Relaxed point defects in InGa3Sb3As (Pmn21)

Each is one defect in a periodic cell, named by the atoms that it adds and removes. Nearby atoms may have rearranged, and its site needn't be the most stable one. Unless it was free, the lattice is the bulk crystal's, which may come from another functional.

Ga in place of one In atom (As6Ga19In5Sb18, charge -2), relaxed in r2SCAN:
48
Lattice="0 7.4882 -7.1131 8.6117 0 -7.1131 -8.6117 -7.4882 -7.1131" pbc="T T T"
Sb -0.009 -1.173 -18.534
Ga 0.017 1.321 -17.627
As 0.01 -6.112 -15.221
Sb 6.362 5 -15.218
Sb -2.214 -2.547 -15.146
Sb 2.237 -2.523 -15.139
As 0.006 1.345 -15.141
Sb -4.28 1.135 -15.009
Sb 4.312 1.154 -15.012
Ga -2.072 -5.04 -14.332
Ga -2.058 2.442 -14.26
Ga 2.049 2.447 -14.291
Ga -4.352 -1.367 -14.131
In 0 -1.123 -14.034
Sb -2.058 -4.997 -11.659
Sb 2.085 -4.985 -11.645
As -4.335 -1.451 -11.644
As 4.341 -1.396 -11.621
Sb 6.541 2.535 -11.643
Sb -2.097 2.558 -11.606
Sb 2.087 2.575 -11.634
As 4.311 6.086 -11.618
Sb -0.002 -1.136 -11.092
Ga 2.165 5.104 -10.818
In -4.287 -6.394 -10.735
Ga -6.371 -2.472 -10.697
Ga -2.297 -2.532 -10.718
Ga 2.331 -2.505 -10.699
In -4.3 1.054 -10.737
In 4.304 1.107 -10.741
Ga 6.361 5.008 -10.703
Ga 0.016 1.458 -10.516
Ga -0.032 -1.129 -8.167
Sb -2.255 -2.615 -8.052
Sb 2.204 4.96 -8.125
Sb 2.242 -2.579 -8.033
As 0.002 1.393 -8.029
Sb 4.279 1.185 -7.906
Ga -6.54 -5.031 -7.213
Ga -2.075 2.517 -7.207
Ga 2.03 2.52 -7.174
In -0.007 6.398 -7.15
Ga -4.276 -1.334 -6.979
Ga 4.282 -1.307 -6.989
Sb 0.003 -1.125 -4.701
Sb 2.081 2.542 -4.504
Ga -2.132 -2.384 -3.686
Ga 0.012 1.237 -3.504

In in place of one As atom (As5Ga18In7Sb18, charge -2), relaxed in r2SCAN:
48
Lattice="0 7.4882 -7.1131 8.6117 0 -7.1131 -8.6117 -7.4882 -7.1131" pbc="T T T"
Sb 0.01 -1.201 -18.633
Ga 0.031 1.304 -17.715
As -0.036 -6.083 -15.172
Sb -2.244 -2.568 -15.184
Sb 2.213 -2.562 -15.171
In 0.008 1.412 -15.179
Sb 6.367 4.967 -15.162
Sb -4.327 1.163 -14.99
Sb 4.314 1.227 -14.956
Ga -2.116 -5.005 -14.303
In -0.029 -1.121 -14.252
Ga 2.085 2.544 -14.251
Ga -2.113 2.497 -14.247
Ga -4.28 -1.311 -14.079
Sb -2.053 -4.977 -11.665
Sb 2.078 -4.966 -11.696
As -4.286 -1.414 -11.588
As 4.291 -1.416 -11.608
Sb -2.131 2.516 -11.572
Sb 2.088 2.545 -11.583
Sb 6.54 2.497 -11.632
As 4.325 6.075 -11.595
Sb 0 -1.236 -11.402
In -4.256 -6.404 -10.698
Ga -6.36 -2.482 -10.724
Ga -2.231 -2.511 -10.672
Ga 2.253 -2.509 -10.693
In -4.348 1.089 -10.663
In 4.295 1.073 -10.714
Ga 2.267 5.012 -10.696
Ga 6.403 4.997 -10.734
Ga -0.004 1.304 -10.574
As 0.031 1.406 -8.075
Sb -2.3 -2.491 -8.001
Sb 2.289 -2.48 -8.017
Sb 2.261 4.969 -8.039
Sb 4.307 1.172 -7.893
Ga -6.542 -5.037 -7.233
In -0.009 -1.087 -7.182
Ga -2.033 2.461 -7.197
Ga 2.066 2.477 -7.174
In -0.001 6.391 -7.206
Ga -4.364 -1.267 -6.986
Ga 4.32 -1.271 -6.953
Sb 2.094 2.498 -4.498
Sb 0.004 -1.185 -4.33
Ga -2.249 -2.484 -3.601
Ga 0.005 1.312 -3.419

One interstitial Ga atom (As12Ga37In12Sb36, charge +1), relaxed in r2SCAN:
97
Lattice="8.6117 7.4882 -7.1131 -8.6117 7.4882 -7.1131 0 14.9763 7.1131" pbc="T T T"
Sb -0.001 13.807 -11.435
Ga -2.237 12.498 -10.723
Ga 2.238 12.498 -10.722
Ga -0.004 16.308 -10.538
As -0.01 8.903 -8.057
Sb -2.245 12.446 -8.067
Sb 2.23 12.445 -8.066
As -0.011 16.371 -8.059
Sb -2.237 19.933 -8.059
Sb 2.222 19.933 -8.059
As -0.01 23.862 -8.062
Sb -4.32 8.668 -7.886
Sb 4.3 8.668 -7.887
Sb -4.319 16.145 -7.873
Sb 4.295 16.147 -7.871
Ga -6.565 9.967 -7.164
Ga -2.077 9.965 -7.165
Ga 2.055 9.964 -7.164
Ga 6.543 9.969 -7.163
In -0.007 13.877 -7.196
Ga -2.069 17.447 -7.174
Ga 2.043 17.448 -7.173
In -0.007 21.376 -7.168
In -0.006 28.881 -7.142
Ga -4.318 13.649 -6.98
Ga 4.302 13.65 -6.979
As -4.315 6.075 -4.491
As 4.312 6.078 -4.492
Sb -6.536 10.012 -4.501
Sb -2.098 9.981 -4.505
Sb 2.085 9.985 -4.504
Sb 6.527 10.011 -4.501
As -4.314 13.565 -4.502
As 4.306 13.566 -4.502
Sb -6.542 17.504 -4.511
Sb -2.095 17.494 -4.498
Sb 2.081 17.495 -4.496
Sb 6.53 17.503 -4.512
As -4.387 21.093 -4.533
As 4.38 21.093 -4.534
Sb -2.082 24.986 -4.505
Sb 2.073 24.988 -4.504
Sb -0.005 13.683 -4.384
Sb -0.001 6.322 -4.307
Sb -0.002 21.306 -4.33
Ga -2.245 5.019 -3.605
Ga 2.247 5.022 -3.606
In -4.324 8.557 -3.577
In 4.313 8.561 -3.578
Ga -6.372 12.498 -3.608
Ga -2.272 12.46 -3.62
Ga 2.266 12.464 -3.621
Ga 6.369 12.497 -3.608
In -4.334 16.044 -3.587
In 4.321 16.046 -3.585
Ga -6.397 19.989 -3.611
Ga -2.342 20.045 -3.65
Ga 2.34 20.046 -3.647
Ga 6.396 19.989 -3.611
In -4.318 23.564 -3.59
In 4.309 23.564 -3.591
Ga -0.007 16.141 -3.484
Ga -0.005 8.821 -3.419
Ga -0.004 23.806 -3.416
Ga -0.001 18.76 -2.45
Sb -2.234 12.441 -0.968
Sb 2.217 12.442 -0.968
As -0.01 16.377 -0.955
As -0.01 1.406 -0.942
Sb -2.233 4.965 -0.946
Sb 2.216 4.963 -0.947
As -0.01 8.888 -0.945
Sb -6.404 19.932 -0.948
Sb 6.391 19.934 -0.949
Sb -2.26 19.954 -0.948
Sb 2.247 19.953 -0.945
Sb -4.34 16.141 -0.775
Sb 4.318 16.141 -0.774
Ga -2.069 9.958 -0.056
Ga 2.046 9.959 -0.056
In -0.008 6.407 -0.031
In -0.009 13.857 -0.028
Ga -6.573 17.448 -0.049
Ga -2.113 17.439 -0.039
Ga 2.092 17.437 -0.036
Ga 6.552 17.449 -0.049
In -0.007 21.413 -0.007
Ga -4.302 13.647 0.108
Ga 4.287 13.646 0.108
Ga -4.363 21.166 0.152
Ga 4.351 21.167 0.152
Sb -2.078 17.512 2.613
Sb 2.07 17.514 2.616
Sb -0.003 6.314 2.792
Sb -0.002 13.82 2.79
Ga -0.006 8.812 3.686
Ga -0.004 16.315 3.696

Sb in place of one In atom (As12Ga36In11Sb37, charge +2), relaxed in r2SCAN:
96
Lattice="8.6117 7.4882 -7.1131 -8.6117 7.4882 -7.1131 0 14.9763 7.1131" pbc="T T T"
Sb 0.003 13.801 -11.425
Ga -2.244 12.515 -10.704
Ga 2.251 12.516 -10.703
Ga 0.002 16.298 -10.531
As -0.003 8.878 -8.059
As -0.003 16.348 -8.055
Sb -2.278 19.914 -8.055
Sb 2.275 19.915 -8.054
Sb -2.23 12.439 -8.047
Sb 2.226 12.438 -8.046
As -0.002 23.879 -8.039
Sb -4.321 8.646 -7.858
Sb 4.314 8.646 -7.857
Sb -4.307 16.161 -7.879
Sb 4.299 16.161 -7.878
Ga -2.071 9.949 -7.161
Ga 2.063 9.948 -7.161
Ga -6.555 9.964 -7.15
Ga 6.547 9.965 -7.15
In -0.002 13.867 -7.125
Ga -2.036 17.397 -7.121
Ga 2.028 17.397 -7.121
Sb -0.002 21.362 -7.136
In -0.001 28.878 -7.128
Ga -4.296 13.652 -6.966
Ga 4.292 13.653 -6.966
As -4.301 6.078 -4.492
As 4.305 6.078 -4.493
Sb -6.527 10.001 -4.482
Sb -2.074 10.005 -4.499
Sb 2.077 10.007 -4.499
Sb 6.53 10 -4.483
As -4.299 13.566 -4.485
As 4.303 13.565 -4.484
Sb -6.53 17.496 -4.481
Sb -2.074 17.477 -4.478
Sb 2.078 17.479 -4.478
Sb 6.532 17.494 -4.48
As -4.331 21.07 -4.472
As 4.338 21.071 -4.472
Sb -2.1 24.991 -4.47
Sb 2.105 24.992 -4.47
Sb 0.002 6.315 -4.3
Sb 0.002 13.795 -4.302
Sb 0.004 21.267 -4.265
Ga -6.379 12.503 -3.653
Ga 6.387 12.502 -3.654
Ga -2.243 5.011 -3.595
Ga 2.25 5.013 -3.595
In -4.293 8.561 -3.589
In 4.295 8.561 -3.589
Ga -2.24 12.486 -3.6
Ga 2.246 12.487 -3.599
In -4.313 16.043 -3.584
In 4.315 16.041 -3.583
Ga -6.384 19.981 -3.594
Ga -2.306 19.95 -3.606
Ga 2.317 19.951 -3.607
Ga 6.393 19.979 -3.592
In -4.328 23.551 -3.555
In 4.332 23.551 -3.553
Ga 0.003 8.817 -3.411
Ga 0.003 16.284 -3.394
Ga 0.003 23.84 -3.422
As -0.003 1.406 -0.93
Sb -2.241 4.965 -0.934
Sb 2.236 4.964 -0.934
As -0.003 8.895 -0.933
Sb -2.237 12.432 -0.936
Sb 2.23 12.432 -0.936
As -0.002 16.366 -0.926
Sb -6.406 19.914 -0.938
Sb -2.219 19.944 -0.945
Sb 2.216 19.941 -0.947
Sb 6.404 19.915 -0.936
Sb -4.283 16.154 -0.766
Sb 4.279 16.151 -0.767
In -0.002 6.403 -0.062
Ga -2.061 9.951 -0.031
Ga 2.053 9.951 -0.032
In -0.003 13.887 -0.015
Ga -6.492 17.439 0.001
Ga 6.488 17.44 0.002
Ga -2.043 17.457 -0.037
Ga 2.039 17.455 -0.039
In -0.001 21.389 -0.001
Ga -4.316 21.122 0.143
Ga 4.313 21.121 0.142
Ga -4.267 13.69 0.181
Ga 4.264 13.688 0.18
Sb -2.07 17.504 2.62
Sb 2.076 17.507 2.618
Sb 0.004 6.31 2.773
Sb 0.004 13.807 2.802
Ga 0.002 8.785 3.67
Ga 0.005 16.305 3.705

Sb in place of one Ga atom (As12Ga35In12Sb37, charge +2), relaxed in r2SCAN:
96
Lattice="8.6117 7.4882 -7.1131 -8.6117 7.4882 -7.1131 0 14.9763 7.1131" pbc="T T T"
Sb 0.011 13.621 -11.499
Ga -2.312 12.457 -10.689
Ga 2.339 12.46 -10.688
Sb 0.004 16.287 -10.539
As 0.001 8.883 -8.055
As 0.001 23.867 -8.06
Sb -2.24 12.436 -8.046
Sb 2.245 12.436 -8.045
Sb -2.221 19.957 -8.04
Sb 2.225 19.958 -8.041
Sb -4.299 8.645 -7.887
Sb 4.297 8.643 -7.886
Sb -4.324 16.138 -7.862
Sb 4.325 16.137 -7.862
As 0.002 16.381 -7.886
Ga -2.059 9.944 -7.165
Ga 2.057 9.943 -7.165
Ga -6.547 9.956 -7.249
Ga 6.545 9.957 -7.249
In 0.001 28.857 -7.241
In 0.003 13.814 -7.109
Ga -2.131 17.486 -7.133
Ga 2.133 17.486 -7.136
In 0.002 21.4 -7.126
Ga -4.311 13.644 -6.967
Ga 4.316 13.643 -6.965
Sb -6.386 10.087 -4.558
Sb 6.392 10.086 -4.558
As -4.277 6.076 -4.512
As 4.295 6.072 -4.509
Sb -2.071 10.018 -4.507
Sb 2.08 10.021 -4.506
As -4.298 13.569 -4.492
As 4.31 13.569 -4.49
Sb -6.523 17.506 -4.504
Sb -2.077 17.5 -4.479
Sb 2.091 17.502 -4.481
Sb 6.534 17.505 -4.504
As -4.296 21.057 -4.496
As 4.31 21.059 -4.496
Sb -2.069 24.973 -4.506
Sb 2.08 24.978 -4.506
Sb 0.01 6.327 -4.329
Sb 0.005 13.797 -4.295
Sb 0.009 21.293 -4.313
Ga -2.216 5.013 -3.618
Ga 2.236 5.009 -3.615
In -4.234 8.521 -3.55
In 4.24 8.519 -3.55
Ga -2.242 12.495 -3.591
Ga 2.256 12.497 -3.592
Ga -6.372 12.58 -3.569
Ga 6.387 12.577 -3.567
In -4.311 16.058 -3.578
In 4.321 16.058 -3.578
Ga -6.355 19.991 -3.612
Ga -2.235 19.998 -3.602
Ga 2.254 19.999 -3.601
Ga 6.372 19.99 -3.612
In -4.308 23.54 -3.597
In 4.317 23.542 -3.596
Ga 0.006 8.816 -3.419
Ga 0.01 16.302 -3.41
Ga 0.008 23.785 -3.412
As 0 1.394 -0.968
Sb -2.222 4.972 -0.956
Sb 2.226 4.971 -0.954
Sb -6.37 19.919 -0.951
Sb 6.372 19.92 -0.951
As 0.001 8.889 -0.946
Sb -2.225 12.449 -0.938
Sb 2.228 12.448 -0.939
As 0.001 16.376 -0.938
Sb -2.219 19.934 -0.946
Sb 2.223 19.931 -0.946
Sb -4.305 16.145 -0.762
Sb 4.304 16.145 -0.761
Ga -6.551 17.438 -0.055
Ga -2.062 17.448 -0.053
Ga 2.06 17.447 -0.052
Ga 6.55 17.438 -0.055
In 0.001 6.413 -0.039
Ga -2.045 9.97 -0.046
Ga 2.046 9.969 -0.046
In 0.002 13.894 -0.028
In 0.003 21.378 -0.034
Ga -4.293 13.655 0.144
Ga 4.296 13.655 0.144
Ga -4.3 21.127 0.124
Ga 4.303 21.125 0.126
Sb -2.078 17.504 2.607
Sb 2.086 17.503 2.609
Sb 0.006 6.35 2.782
Sb 0.008 13.794 2.794
Ga 0.006 8.844 3.694
Ga 0.004 16.298 3.659

Ga in place of one Sb atom (As12Ga37In12Sb35, charge -2), relaxed in r2SCAN:
96
Lattice="8.6117 7.4882 -7.1131 -8.6117 7.4882 -7.1131 0 14.9763 7.1131" pbc="T T T"
Sb 0.006 13.82 -11.431
Ga -2.235 12.508 -10.714
Ga 2.249 12.511 -10.712
Ga 0.003 16.332 -10.551
As 0 8.895 -8.051
Sb -2.227 12.461 -8.054
Sb 2.234 12.46 -8.053
As 0 16.392 -8.057
Sb -2.227 19.937 -8.093
Sb 2.228 19.937 -8.095
As -0.001 23.867 -8.064
Sb -4.312 8.658 -7.875
Sb 4.311 8.659 -7.874
Sb -4.313 16.148 -7.87
Sb 4.311 16.146 -7.868
Ga -2.067 9.969 -7.16
Ga 2.066 9.969 -7.16
Ga -2.067 17.473 -7.163
Ga 2.066 17.474 -7.163
In 0.001 21.37 -7.165
Ga -6.55 9.985 -7.146
Ga 6.55 9.989 -7.146
In 0.004 13.909 -7.145
In 0.001 28.88 -7.143
Ga -4.326 13.642 -6.97
Ga 4.336 13.641 -6.968
As -4.297 6.083 -4.493
As 4.306 6.08 -4.494
Sb -2.082 10.016 -4.498
Sb 2.089 10.019 -4.498
Sb -6.526 10.064 -4.486
Sb 6.53 10.058 -4.487
As -4.322 13.556 -4.491
As 4.332 13.555 -4.489
Sb -6.573 17.488 -4.487
Sb -2.082 17.499 -4.496
Sb 2.09 17.5 -4.496
Sb 6.58 17.486 -4.489
As -4.3 21.064 -4.493
As 4.308 21.066 -4.493
Sb -2.077 24.995 -4.493
Sb 2.084 24.999 -4.491
Sb 0.005 6.321 -4.311
Sb 0.004 13.807 -4.319
Sb 0.005 21.296 -4.33
Ga -6.532 12.639 -3.687
Ga 6.544 12.631 -3.685
Ga -2.242 5.012 -3.576
Ga 2.254 5.012 -3.578
In -4.327 8.575 -3.584
In 4.332 8.572 -3.585
Ga -2.256 12.515 -3.612
Ga 2.265 12.518 -3.613
In 4.334 16.05 -3.613
In -4.328 16.051 -3.614
Ga -6.356 19.966 -3.612
Ga -2.235 19.991 -3.609
Ga 2.247 19.992 -3.609
Ga 6.365 19.965 -3.613
In -4.303 23.544 -3.581
In 4.309 23.545 -3.581
Ga 0.005 8.832 -3.412
Ga 0.004 16.309 -3.422
Ga 0.005 23.79 -3.418
As 0 1.413 -0.935
Sb -2.165 4.992 -0.928
Sb 2.174 4.99 -0.93
As 0 8.868 -0.95
Sb -2.235 12.453 -0.943
Sb 2.234 12.452 -0.943
As -0.001 16.377 -0.939
Sb -6.388 19.93 -0.942
Sb -2.226 19.937 -0.943
Sb 2.228 19.936 -0.944
Sb 6.39 19.931 -0.943
Sb -4.319 16.14 -0.776
Sb 4.316 16.14 -0.775
Ga -2.073 17.442 -0.051
Ga 2.07 17.441 -0.052
Ga -2.044 9.962 -0.039
Ga 2.04 9.962 -0.038
In 0 13.886 -0.032
Ga -6.567 17.438 -0.042
Ga 6.565 17.438 -0.042
In 0.002 21.387 -0.019
Ga -4.331 13.637 0.135
Ga 4.331 13.637 0.135
Ga -4.31 21.136 0.141
Ga 4.313 21.135 0.14
In 0.006 6.451 0.234
Sb -2.074 17.503 2.611
Sb 2.082 17.504 2.611
Ga 0.002 6.324 2.841
Sb 0.004 13.799 2.799
Ga 0.004 8.608 3.663
Ga 0.005 16.3 3.697

Ga in place of one As atom (As11Ga37In12Sb36, charge -2), relaxed in r2SCAN:
96
Lattice="8.6117 7.4882 -7.1131 -8.6117 7.4882 -7.1131 0 14.9763 7.1131" pbc="T T T"
Sb 0 13.833 -11.453
Ga -2.224 12.515 -10.694
Ga 2.229 12.519 -10.693
Ga 0.003 16.323 -10.465
As -0.005 8.917 -8.053
Ga -0.004 16.409 -8.07
As -0.007 23.848 -8.05
Sb -2.206 12.438 -8.034
Sb 2.185 12.44 -8.033
Sb -2.262 19.93 -8.041
Sb 2.254 19.936 -8.041
Sb -4.32 8.638 -7.884
Sb 4.307 8.64 -7.883
Sb -4.323 16.168 -7.858
Sb 4.305 16.172 -7.857
Ga -6.544 9.971 -7.169
Ga -2.092 9.964 -7.166
Ga 2.078 9.966 -7.165
Ga 6.531 9.976 -7.168
In -0.01 14.009 -7.172
Ga -2.009 17.405 -7.19
Ga 1.993 17.415 -7.186
In -0.005 21.345 -7.168
In -0.004 28.862 -7.15
Ga -4.295 13.658 -6.988
Ga 4.275 13.662 -6.987
As -4.318 6.1 -4.48
As 4.321 6.099 -4.482
Sb -6.548 10.015 -4.531
Sb -2.091 10.017 -4.498
Sb 2.093 10.018 -4.497
Sb 6.554 10.014 -4.53
As -4.297 13.578 -4.497
As 4.297 13.579 -4.497
Sb -6.532 17.496 -4.502
Sb -2.095 17.517 -4.506
Sb 2.094 17.521 -4.503
Sb 6.532 17.494 -4.505
As -4.302 21.064 -4.497
As 4.306 21.064 -4.497
Sb -2.078 25.002 -4.498
Sb 2.079 25.005 -4.496
Sb 0.003 6.329 -4.317
Sb 0.001 13.788 -4.33
Sb 0.002 21.292 -4.329
Ga -2.249 5.028 -3.601
Ga 2.256 5.028 -3.604
In -4.329 8.596 -3.563
In 4.333 8.594 -3.564
Ga -6.35 12.493 -3.594
Ga -2.23 12.514 -3.593
Ga 2.235 12.514 -3.593
Ga 6.353 12.491 -3.594
In -4.291 16.064 -3.575
In 4.29 16.064 -3.575
Ga -6.361 19.987 -3.615
Ga -2.243 19.981 -3.595
Ga 2.25 19.984 -3.593
Ga 6.37 19.986 -3.615
In -4.3 23.546 -3.59
In 4.301 23.546 -3.59
Ga 0.001 8.834 -3.423
Ga 0 16.306 -3.449
Ga 0.001 23.792 -3.422
As -0.005 16.387 -0.956
Sb -6.391 19.926 -0.956
Sb 6.383 19.928 -0.956
As -0.006 1.408 -0.941
Sb -2.241 4.975 -0.946
Sb 2.224 4.969 -0.949
As -0.007 8.892 -0.946
Sb -2.24 12.449 -0.928
Sb 2.229 12.445 -0.928
Sb -2.228 19.963 -0.931
Sb 2.219 19.963 -0.93
Sb -4.299 16.172 -0.756
Sb 4.287 16.168 -0.755
Ga -2.069 9.945 -0.059
Ga 2.053 9.943 -0.057
Ga -2.056 17.471 -0.052
Ga 2.046 17.468 -0.054
In -0.007 6.408 -0.024
In -0.004 13.899 -0.049
Ga -6.563 17.446 -0.046
Ga 6.548 17.447 -0.046
In -0.004 21.417 -0.024
Ga -4.316 13.679 0.136
Ga 4.309 13.672 0.134
Ga -4.324 21.132 0.153
Ga 4.316 21.134 0.152
Sb -2.08 17.512 2.614
Sb 2.082 17.512 2.613
Sb 0.001 6.308 2.805
Sb 0.004 13.812 2.782
Ga -0.001 8.814 3.694
Ga 0.002 16.311 3.697

In in place of one Sb atom (As12Ga36In13Sb35, charge -2), relaxed in r2SCAN:
96
Lattice="8.6117 7.4882 -7.1131 -8.6117 7.4882 -7.1131 0 14.9763 7.1131" pbc="T T T"
Sb 0.006 13.823 -11.429
Ga -2.234 12.513 -10.711
Ga 2.248 12.514 -10.71
Ga 0.005 16.331 -10.538
Sb -2.225 12.463 -8.054
Sb 2.232 12.462 -8.054
Sb -2.242 19.921 -8.073
Sb 2.243 19.921 -8.074
As 0.001 8.89 -8.049
As 0 16.395 -8.046
As -0.002 23.893 -8.022
Sb -4.311 8.659 -7.873
Sb 4.312 8.658 -7.872
Sb -4.316 16.142 -7.865
Sb 4.317 16.142 -7.864
Ga -2.067 9.97 -7.163
Ga 2.068 9.97 -7.163
In 0.001 21.37 -7.189
Ga -6.549 9.981 -7.142
Ga 6.55 9.984 -7.144
In 0.004 13.91 -7.145
Ga -2.071 17.462 -7.143
Ga 2.07 17.462 -7.146
In 0.002 28.881 -7.139
Ga -4.322 13.637 -6.967
Ga 4.332 13.637 -6.966
As -4.292 6.062 -4.502
As 4.301 6.059 -4.502
Sb -6.506 10.025 -4.482
Sb -2.086 10.016 -4.504
Sb 2.095 10.018 -4.503
Sb 6.511 10.014 -4.483
As 4.289 13.549 -4.488
As -4.282 13.551 -4.489
Sb -6.561 17.515 -4.487
Sb -2.087 17.493 -4.48
Sb 2.095 17.494 -4.482
Sb 6.567 17.511 -4.488
As -4.288 21.079 -4.483
As 4.297 21.079 -4.484
Sb -2.073 25.001 -4.475
Sb 2.082 25.003 -4.475
Sb 0.004 6.312 -4.307
Sb 0.003 13.812 -4.321
Sb 0.007 21.289 -4.347
Ga -6.424 12.571 -3.658
Ga 6.43 12.558 -3.657
Ga -2.245 4.99 -3.59
Ga 2.256 4.991 -3.591
In -4.312 8.544 -3.581
In 4.316 8.54 -3.581
Ga -2.231 12.514 -3.611
Ga 2.237 12.516 -3.611
In -4.337 16.044 -3.607
In 4.342 16.042 -3.606
Ga -6.342 19.984 -3.613
Ga -2.23 19.992 -3.607
Ga 2.243 19.992 -3.607
Ga 6.352 19.981 -3.612
In -4.301 23.553 -3.574
In 4.309 23.554 -3.574
Ga 0.005 8.836 -3.438
Ga 0.005 16.309 -3.416
Ga 0.006 23.779 -3.416
As 0.001 8.901 -0.982
As 0.001 1.412 -0.934
Sb -2.182 4.98 -0.947
Sb 2.192 4.977 -0.949
Sb -2.234 12.457 -0.942
Sb 2.235 12.457 -0.942
As -0.001 16.372 -0.938
Sb -6.388 19.933 -0.944
Sb -2.222 19.935 -0.943
Sb 2.224 19.934 -0.943
Sb 6.391 19.934 -0.942
Sb -4.325 16.136 -0.772
Sb 4.322 16.137 -0.77
Ga -2.075 17.436 -0.058
Ga 2.072 17.435 -0.058
Ga -2.041 9.967 -0.039
Ga 2.041 9.968 -0.039
In 0.001 13.883 -0.025
Ga -6.559 17.45 -0.019
Ga 6.556 17.451 -0.018
In 0.002 21.383 -0.012
In 0.007 6.463 0.102
Ga -4.327 13.639 0.149
Ga 4.329 13.639 0.15
Ga -4.308 21.134 0.136
Ga 4.312 21.133 0.136
Sb -2.069 17.488 2.602
Sb 2.079 17.49 2.603
In -0.002 6.319 2.836
Sb 0.004 13.792 2.803
Ga 0.004 8.731 3.72
Ga 0.006 16.291 3.697
